Relaxed structures: Pnma LaYO3(001) on F-43m SiC(110)

1 cell of LaYO3(001) on 4 of SiC(110), with [100] along [1-10]; the film is strained by +2.5% and +1.3% in the plane and −1.6% along its normal. The learned potential PET-MAD placed the film on the substrate, for up to three pairs of terminations. DFT then relaxed up to 6 Å on each side of the interface, with the rest of the substrate held and the rest of the film rigid, and the same atoms of each slab alone.

The strained slab of Pnma LaYO3(001) alone (14 La, 42 O and 14 Y atoms), relaxed in r2SCAN+rVV10:
70
Lattice="6.1523 0 0 0 8.7007 0 0 0 32" pbc="T T F"
O 5.546 0.506 6.616
O 5.546 4.554 6.616
O 2.032 6.881 6.629
La 4.35 6.882 7.049
La 4.569 2.53 7.257
Y 1.444 0.283 7.351
Y 1.444 4.779 7.352
O 2.057 2.531 7.593
O 3.451 5.311 8.514
O 3.452 8.452 8.513
O 0.689 5.125 9.294
O 0.69 8.639 9.294
O 5.184 2.531 9.439
La 2.082 6.88 10.122
Y 4.828 0.325 10.195
Y 4.826 4.736 10.195
La 1.429 2.53 10.344
O 4.482 6.881 10.955
O 3.001 1.023 11.364
O 2.997 4.039 11.363
O 6.055 1.009 11.974
O 6.047 4.058 11.979
O 1.38 6.881 12.353
La 4.504 2.531 12.981
Y 1.747 0.354 13.107
Y 1.744 4.706 13.11
La 5.139 6.88 13.238
O 2.112 2.531 13.864
O 3.591 5.357 14.241
O 3.593 8.406 14.241
O 0.515 5.358 14.864
O 0.516 8.404 14.863
O 5.188 2.531 15.241
La 2.063 6.88 15.868
Y 4.823 0.354 15.997
Y 4.821 4.706 15.995
La 1.428 2.53 16.125
O 4.456 6.881 16.752
O 2.979 1.007 17.13
O 2.97 4.059 17.125
O 6.055 1.009 17.749
O 6.047 4.058 17.754
O 1.38 6.881 18.128
La 4.504 2.531 18.756
Y 1.747 0.354 18.882
Y 1.744 4.706 18.884
La 5.139 6.88 19.013
O 2.112 2.531 19.639
O 3.591 5.357 20.015
O 3.593 8.406 20.015
O 0.515 5.358 20.639
O 0.516 8.404 20.638
O 5.172 2.531 21.059
La 2.123 6.882 21.606
Y 4.851 0.369 21.797
Y 4.849 4.69 21.797
La 1.411 2.528 21.954
O 4.513 6.88 22.545
O 2.751 0.602 22.597
O 2.75 4.457 22.599
O 6.111 1.044 23.568
O 6.107 4.024 23.577
O 1.329 6.88 24.375
Y 1.992 0.356 24.551
Y 1.989 4.703 24.551
O 2.373 2.529 24.802
La 5.046 6.878 24.752
La 4.704 2.532 24.861
O 4.013 0.146 25.401
O 4.01 4.911 25.407
